Relaxed surfaces of ZrSc2N3 (P-3m1)

Miller indices refer to the conventional cell with roughly a = 3.2 Å, c = 7.8 Å. A slab's termination, or an adsorbate's site, needn't be the most stable one. Unless it was free, the lattice is the bulk crystal's, which may come from another functional.

A (10-12) slab with NSc2Zr beyond the crystal's formula (N13Sc10Zr5), relaxed in r2SCAN:
28
Lattice="3.2004 0 0 0 9.6035 0 0 0 24.0889" pbc="T T F"
N 1.6 4.791 7.489
N 1.6 8.012 7.526
Sc 0 3.343 7.567
Zr 0 6.399 7.641
Sc 0 9.45 7.6
N 0 3.175 9.732
N 0 9.602 9.725
Zr 1.6 4.783 9.82
N 0 6.427 9.77
Sc 1.6 8.028 9.848
Sc 1.6 1.581 9.851
N 1.6 1.579 12.002
Zr 0 3.204 12.044
Sc 0 6.419 12.03
N 1.6 8.006 12.044
N 1.6 4.829 12.087
Sc 0 9.592 12.059
Sc 1.6 4.827 14.238
Sc 1.6 7.983 14.241
Zr 1.6 1.625 14.269
N 0 9.585 14.319
N 0 3.233 14.357
N 0 6.409 14.364
Zr 0 0.009 16.448
Sc 0 3.065 16.522
Sc 0 6.562 16.489
N 1.6 1.617 16.6
N 1.6 8 16.563

A (10-12) slab with NSc2Zr beyond the crystal's formula (N28Sc20Zr10), relaxed in r2SCAN:
58
Lattice="3.2004 0 0 0 19.207 0 0 0 24.0889" pbc="T T F"
Sc 0 3.378 7.527
N 1.6 4.851 7.458
N 1.6 8.029 7.545
N 1.6 17.557 7.521
Zr 0 6.483 7.618
Sc 0 9.649 7.634
N 1.6 11.203 7.597
Sc 0 12.751 7.633
N 1.6 14.376 7.568
Sc 0 19.017 7.589
Zr 0 15.941 7.651
N 0 3.183 9.682
N 0 6.449 9.735
N 0 19.192 9.702
Sc 1.6 1.584 9.803
Zr 1.6 4.793 9.778
Sc 1.6 8.056 9.84
N 0 9.608 9.783
Sc 1.6 11.184 9.834
N 0 12.783 9.794
N 0 16.002 9.769
Sc 1.6 17.618 9.846
Zr 1.6 14.373 9.868
N 1.6 1.585 11.974
Zr 0 3.221 11.98
N 1.6 4.836 12.036
Sc 0 6.416 12.021
N 1.6 8.006 12.044
N 1.6 17.609 12.044
Sc 0 19.194 12.024
Sc 0 9.596 12.068
N 1.6 11.175 12.053
Zr 0 12.791 12.109
N 1.6 14.427 12.115
Sc 0 16.024 12.065
Zr 1.6 1.639 14.221
Sc 1.6 7.956 14.248
Sc 1.6 17.6 14.243
N 0 0.01 14.319
N 0 3.229 14.295
Sc 1.6 4.827 14.255
N 0 6.404 14.306
Zr 1.6 11.219 14.311
Sc 1.6 14.428 14.286
N 0 9.562 14.354
N 0 12.828 14.407
N 0 16.027 14.387
Zr 0 0.071 16.438
N 1.6 1.635 16.521
Sc 0 3.26 16.456
N 1.6 4.809 16.492
Sc 0 6.362 16.455
N 1.6 7.983 16.544
Zr 0 9.529 16.471
Sc 0 16.202 16.5
N 1.6 11.16 16.631
Sc 0 12.634 16.562
N 1.6 17.662 16.568

A (10-12) slab with N4Zr2 beyond the crystal's formula (N28Sc16Zr10), relaxed in r2SCAN:
54
Lattice="3.2004 0 0 0 19.207 0 0 0 24.0889" pbc="T T F"
Zr 0 6.435 7.524
Sc 0 0.062 7.634
N 1.6 1.606 7.603
Sc 0 3.144 7.599
N 1.6 4.692 7.58
N 1.6 7.669 7.596
N 1.6 14.779 7.585
Zr 0 16.096 7.551
N 1.6 17.728 7.567
Sc 1.6 8.129 9.629
Zr 1.6 14.303 9.572
N 0 6.385 9.72
N 0 16.004 9.707
N 0 0.006 9.816
Sc 1.6 1.579 9.811
N 0 3.201 9.791
Zr 1.6 4.799 9.772
N 0 12.766 9.82
Sc 1.6 17.663 9.829
N 0 9.664 9.884
Sc 1.6 11.138 9.855
N 1.6 4.804 12.041
Sc 0 6.486 12.041
N 1.6 8.006 12.044
Sc 0 9.526 12.048
N 1.6 11.208 12.048
Zr 0 12.828 12.033
N 1.6 14.407 11.984
Sc 0 16.006 12.009
N 1.6 17.609 12.044
Sc 0 0.006 12.08
N 1.6 1.605 12.105
Zr 0 3.183 12.056
Sc 1.6 4.874 14.234
N 0 6.348 14.205
N 0 3.245 14.269
Zr 1.6 11.213 14.316
N 0 12.811 14.298
Sc 1.6 14.433 14.278
N 0 16.006 14.273
Sc 1.6 17.556 14.26
N 0 0.007 14.381
N 0 9.627 14.369
Zr 1.6 1.708 14.517
Sc 1.6 7.883 14.46
N 1.6 1.232 16.504
N 1.6 8.343 16.493
N 1.6 11.32 16.509
Sc 0 12.867 16.49
N 1.6 14.406 16.486
Sc 0 15.95 16.455
N 1.6 17.491 16.522
Zr 0 19.123 16.538
Zr 0 9.577 16.565
